Relaxed structures: I41/a CaMoO4(001) on I-42d CuBS2(101)

2 cells of CaMoO4(001) on 2 of CuBS2(101), with [100] along [010]; the film is strained by −1.2% and −4.5% in the plane and +2.6% along its normal. The learned potential PET-MAD placed the film on the substrate, for up to three pairs of terminations. DFT then relaxed up to 6 Å on each side of the interface, with the rest of the substrate held and the rest of the film rigid, and the same atoms of each slab alone.

The interface (20 B, 14 Ca, 20 Cu, 14 Mo, 56 O and 40 S atoms), relaxed in r2SCAN+rVV10:
164
Lattice="4.9743 0 0 0 10.2938 0 0 0 56" pbc="T T F"
S 1.211 3.147 7.127
S 3.699 8.294 7.127
S 3.466 1.064 7.756
S 0.979 6.211 7.756
B 0.268 4.503 7.944
B 2.755 9.65 7.944
B 2.464 2.561 8.432
B 4.951 7.708 8.432
S 3.653 4.152 8.774
S 1.166 9.299 8.774
Cu 4.912 0.728 9.502
Cu 2.424 5.875 9.502
S 1.515 2.241 10.09
S 4.003 7.388 10.09
Cu 0.007 3.855 10.583
Cu 2.494 9.002 10.583
S 3.728 0.425 11.397
S 1.241 5.572 11.397
B 2.484 1.873 11.715
B 4.971 7.02 11.715
S 3.468 3.468 12.251
S 0.981 8.615 12.251
B 2.487 5.055 12.795
B 0 10.202 12.795
S 1.244 1.368 13.11
S 3.731 6.515 13.11
Cu 0 3.083 13.884
Cu 2.487 8.229 13.884
S 1.507 4.67 14.428
S 3.994 9.817 14.428
Cu 2.487 1.11 14.973
Cu 0 6.257 14.973
S 3.731 2.824 15.747
S 1.244 7.971 15.747
B 2.487 4.284 16.062
B 0 9.431 16.062
S 0.981 0.725 16.606
S 3.468 5.872 16.606
B 0 2.312 17.15
B 2.487 7.459 17.15
S 1.244 3.772 17.465
S 3.731 8.919 17.465
Cu 2.487 0.339 18.239
Cu 0 5.486 18.239
S 3.994 1.927 18.783
S 1.507 7.073 18.783
Cu 2.487 3.514 19.328
Cu 0 8.661 19.328
S 1.244 0.081 20.102
S 3.731 5.228 20.102
B 0 1.541 20.417
B 2.487 6.688 20.417
S 0.981 3.128 20.961
S 3.468 8.275 20.961
B 0 4.716 21.505
B 2.487 9.863 21.505
S 3.731 1.029 21.82
S 1.244 6.176 21.82
Cu 2.487 2.743 22.594
Cu 0 7.89 22.594
S 3.986 4.344 23.136
S 1.508 9.466 23.145
Cu 4.954 0.733 23.686
Cu 2.442 5.908 23.725
S 1.22 2.469 24.408
S 3.737 7.616 24.451
B 0 3.933 24.755
B 2.491 9.053 24.779
S 3.461 0.353 25.314
S 0.951 5.509 25.384
B 2.436 1.956 25.81
B 4.896 7.1 25.922
S 3.686 3.419 26.12
S 1.254 8.558 26.211
Cu 0.19 0.183 26.685
Cu 2.632 5.263 26.774
S 1.766 1.56 27.535
S 4.09 6.716 27.6
Cu 4.91 2.657 27.69
Cu 2.759 8.446 27.929
O 2.799 9.78 29.383
O 2.504 4.641 29.525
O 4.764 2.911 29.609
O 0.39 8.445 29.677
Ca 1.314 1.222 30.446
Ca 1.296 6.438 30.417
Mo 3.933 8.998 30.515
Mo 3.654 3.872 30.601
O 3.057 7.648 31.302
O 4.624 5.156 31.39
O 4.564 0.081 31.478
O 2.792 2.599 31.538
O 2.133 5.104 32.312
O 2.091 10.224 32.332
O 0.377 2.627 32.36
O 0.507 7.761 32.372
Mo 1.28 3.852 33.27
Ca 3.78 6.433 33.313
Mo 1.287 9.017 33.347
Ca 3.744 1.292 33.352
O 2.48 3.077 34.312
O 0.077 4.665 34.277
O 2.542 8.223 34.305
O 0.057 9.813 34.335
O 2.524 0.521 35.249
O 2.524 5.668 35.249
O 0.045 2.068 35.251
O 0.045 7.215 35.251
Mo 1.285 1.293 36.248
Ca 3.77 3.867 36.226
Mo 1.285 6.44 36.248
Ca 3.77 9.014 36.226
O 0.491 0.037 37.217
O 2.085 2.541 37.223
O 0.491 5.184 37.217
O 2.085 7.688 37.223
O 2.977 0.04 38.141
O 4.572 2.541 38.136
O 2.977 5.187 38.141
O 4.572 7.688 38.136
Mo 3.771 1.294 39.11
Ca 1.284 3.867 39.133
Mo 3.771 6.441 39.11
Ca 1.284 9.014 39.133
O 0.034 0.519 40.109
O 2.533 2.069 40.109
O 0.034 5.666 40.109
O 2.533 7.216 40.109
O 0.037 3.095 41.05
O 0.037 8.242 41.05
O 2.533 4.642 41.052
O 2.533 9.789 41.052
Ca 1.283 1.293 42.026
Mo 3.772 3.867 42.049
Ca 1.283 6.44 42.026
Mo 3.772 9.014 42.049
O 2.978 2.611 43.017
O 4.572 5.114 43.023
O 2.978 7.757 43.017
O 4.572 10.261 43.023
O 0.487 2.607 43.959
O 2.085 5.123 43.956
O 0.487 7.754 43.959
O 2.085 10.27 43.956
Mo 1.283 3.868 44.915
Mo 1.283 9.015 44.915
Ca 3.77 1.292 44.959
Ca 3.77 6.439 44.959
O 2.511 3.05 45.895
O 0.058 4.685 45.899
O 2.511 8.197 45.895
O 0.058 9.832 45.899
O 2.541 0.44 46.897
O 0.028 2.148 46.89
O 2.541 5.587 46.897
O 0.028 7.295 46.89
Mo 1.281 1.293 47.835
Ca 3.77 3.865 47.768
Mo 1.281 6.44 47.835
Ca 3.77 9.012 47.768
O 0.427 0.112 48.809
O 2.131 2.478 48.808
O 0.427 5.259 48.809
O 2.131 7.625 48.808

The strained slab of I41/a CaMoO4(001) alone (14 Ca, 14 Mo and 56 O atoms), relaxed in r2SCAN+rVV10:
84
Lattice="4.9743 0 0 0 10.2938 0 0 0 33.6" pbc="T T F"
O 4.93 2.991 7.151
O 2.645 4.729 7.152
O 4.929 8.137 7.151
O 2.644 9.875 7.152
Ca 1.301 1.286 8.156
Mo 3.788 3.86 8.152
Ca 1.301 6.433 8.156
Mo 3.787 9.006 8.152
O 2.916 2.589 9.073
O 4.661 5.13 9.073
O 2.915 7.736 9.075
O 4.661 10.277 9.072
O 0.465 2.603 10.01
O 2.139 5.115 10.01
O 0.465 7.75 10.01
O 2.139 10.262 10.01
Ca 3.79 1.285 10.991
Mo 1.302 3.859 10.95
Ca 3.79 6.432 10.991
Mo 1.303 9.005 10.95
O 2.522 3.07 11.955
O 0.082 4.646 11.954
O 2.522 8.217 11.955
O 0.082 9.793 11.954
O 2.542 0.511 12.912
O 0.064 2.057 12.914
O 2.542 5.657 12.912
O 0.064 7.204 12.914
Mo 1.303 1.282 13.911
Ca 3.788 3.856 13.888
Mo 1.303 6.429 13.911
Ca 3.788 9.003 13.888
O 0.509 0.026 14.879
O 2.103 2.53 14.885
O 0.509 5.173 14.879
O 2.103 7.677 14.885
O 2.995 0.029 15.803
O 4.591 2.531 15.798
O 2.995 5.176 15.803
O 4.591 7.678 15.798
Mo 3.789 1.284 16.772
Ca 1.302 3.856 16.795
Mo 3.789 6.431 16.772
Ca 1.302 9.003 16.795
O 0.052 0.508 17.772
O 2.551 2.058 17.771
O 0.052 5.655 17.772
O 2.551 7.205 17.771
O 0.055 3.084 18.712
O 2.551 4.631 18.715
O 0.055 8.231 18.712
O 2.551 9.778 18.715
Ca 1.301 1.283 19.689
Mo 3.79 3.856 19.711
Ca 1.301 6.429 19.689
Mo 3.79 9.003 19.711
O 2.997 2.6 20.68
O 4.59 5.104 20.686
O 2.997 7.747 20.68
O 4.59 10.251 20.686
O 0.506 2.596 21.621
O 2.103 5.112 21.618
O 0.506 7.743 21.621
O 2.103 10.259 21.618
Ca 3.788 1.282 22.622
Mo 1.302 3.857 22.578
Ca 3.788 6.428 22.622
Mo 1.302 9.004 22.578
O 2.529 3.039 23.557
O 0.076 4.675 23.561
O 2.529 8.186 23.557
O 0.076 9.822 23.561
O 2.56 0.429 24.559
O 0.046 2.138 24.552
O 2.56 5.576 24.559
O 0.046 7.285 24.552
Ca 3.788 3.854 25.43
Ca 3.788 9.001 25.43
Mo 1.3 1.283 25.497
Mo 1.3 6.429 25.497
O 0.446 0.101 26.472
O 2.149 2.468 26.47
O 0.446 5.248 26.472
O 2.149 7.615 26.47

The interface (20 B, 14 Ca, 20 Cu, 14 Mo, 56 O and 40 S atoms), relaxed in r2SCAN+rVV10:
164
Lattice="4.9743 0 0 0 10.2938 0 0 0 56" pbc="T T F"
S 4.327 5.088 7.066
S 1.839 10.235 7.066
Cu 2.574 3.954 7.217
Cu 0.087 9.101 7.217
Cu 0.241 1.209 8.038
Cu 2.728 6.356 8.038
S 1.191 3.138 8.587
S 3.678 8.284 8.587
B 4.929 4.648 8.832
B 2.442 9.795 8.832
S 3.47 1.075 9.404
S 0.982 6.222 9.404
B 2.497 2.661 9.964
B 0.01 7.808 9.964
S 3.721 4.126 10.275
S 1.234 9.273 10.275
Cu 4.962 0.695 11.046
Cu 2.475 5.842 11.046
S 1.515 2.265 11.59
S 4.002 7.412 11.59
Cu 0 3.853 12.134
Cu 2.487 9 12.134
S 3.731 0.42 12.909
S 1.244 5.567 12.909
B 2.487 1.881 13.223
B 0 7.027 13.223
S 3.468 3.468 13.767
S 0.981 8.615 13.767
B 2.487 5.055 14.311
B 0 10.202 14.311
S 1.244 1.368 14.626
S 3.731 6.515 14.626
Cu 0 3.083 15.4
Cu 2.487 8.229 15.4
S 1.507 4.67 15.944
S 3.994 9.817 15.944
Cu 2.487 1.11 16.489
Cu 0 6.257 16.489
S 3.731 2.824 17.263
S 1.244 7.971 17.263
B 2.487 4.284 17.578
B 0 9.431 17.578
S 0.981 0.725 18.122
S 3.468 5.872 18.122
B 0 2.312 18.666
B 2.487 7.459 18.666
S 1.244 3.772 18.981
S 3.731 8.919 18.981
Cu 2.487 0.339 19.755
Cu 0 5.486 19.755
S 3.994 1.927 20.299
S 1.507 7.073 20.299
Cu 2.487 3.514 20.844
Cu 0 8.661 20.844
S 1.244 0.081 21.618
S 3.731 5.228 21.618
B 0 1.541 21.933
B 2.487 6.688 21.933
S 0.981 3.128 22.477
S 3.468 8.275 22.477
B 4.969 4.73 23.022
B 2.478 9.855 23.027
S 3.72 1.027 23.335
S 1.246 6.178 23.347
Cu 4.968 7.887 24.121
Cu 2.467 2.739 24.163
S 3.977 4.37 24.637
S 1.512 9.464 24.66
Cu 4.951 0.711 25.187
Cu 2.447 5.941 25.252
S 1.134 2.451 25.943
S 3.738 7.641 25.982
B 4.951 4.065 26.285
B 2.507 9.125 26.309
B 2.722 2.086 26.744
S 3.489 0.404 26.882
S 1.003 5.515 26.927
B 0.043 7.173 27.38
S 3.643 3.469 27.567
S 1.287 8.63 27.713
O 4.427 7.004 28.699
O 2.888 0.356 29.719
O 0.269 1.859 29.689
O 2.066 5.786 29.709
Mo 3.594 6.42 30.192
Ca 1.305 3.767 30.453
Ca 1.422 9.127 30.532
Mo 3.975 1.257 30.719
O 4.517 5.173 31.043
O 3.256 7.846 31.199
O 3.059 2.645 31.42
O 4.842 0.03 31.736
O 2.311 0.074 32.436
O 0.552 2.565 32.436
O 2.112 5.172 32.407
O 0.701 7.688 32.362
Mo 1.36 1.264 33.361
Ca 3.816 3.854 33.355
Mo 1.373 6.427 33.396
Ca 3.905 8.967 33.387
O 0.067 5.65 34.308
O 0.18 0.474 34.41
O 2.579 2.075 34.353
O 2.635 7.204 34.365
O 0.13 3.072 35.301
O 2.608 4.619 35.299
O 0.13 8.219 35.301
O 2.608 9.766 35.299
Ca 3.854 1.274 36.275
Mo 1.369 3.847 36.297
Ca 3.854 6.42 36.275
Mo 1.369 8.994 36.297
O 2.169 2.599 37.272
O 0.575 5.103 37.266
O 2.169 7.746 37.272
O 0.575 10.25 37.266
O 4.657 2.599 38.185
O 3.061 5.101 38.19
O 4.657 7.746 38.185
O 3.061 10.248 38.19
Ca 1.369 1.274 39.182
Mo 3.855 3.846 39.159
Ca 1.369 6.42 39.182
Mo 3.855 8.993 39.159
O 2.617 3.071 40.158
O 0.118 4.621 40.159
O 2.617 8.218 40.158
O 0.118 9.768 40.159
O 2.617 0.499 41.101
O 0.121 2.046 41.099
O 2.617 5.646 41.101
O 0.121 7.192 41.099
Mo 3.856 1.274 42.098
Ca 1.367 3.847 42.076
Mo 3.856 6.421 42.098
Ca 1.367 8.994 42.076
O 4.656 0.026 43.073
O 3.063 2.53 43.067
O 4.656 5.173 43.073
O 3.063 7.677 43.067
O 2.169 0.017 44.005
O 0.572 2.533 44.008
O 2.169 5.164 44.005
O 0.572 7.68 44.008
Mo 1.368 1.272 44.965
Ca 3.854 3.848 45.008
Mo 1.368 6.419 44.965
Ca 3.854 8.995 45.008
O 0.142 0.455 45.948
O 2.595 2.09 45.944
O 0.142 5.602 45.948
O 2.595 7.237 45.944
O 0.112 2.992 46.939
O 2.626 4.7 46.946
O 0.112 8.139 46.939
O 2.626 9.847 46.946
Ca 3.854 1.275 47.817
Ca 3.854 6.422 47.817
Mo 1.366 3.847 47.884
Mo 1.366 8.994 47.884
O 2.215 2.662 48.857
O 0.512 5.028 48.858
O 2.215 7.809 48.857
O 0.512 10.175 48.858
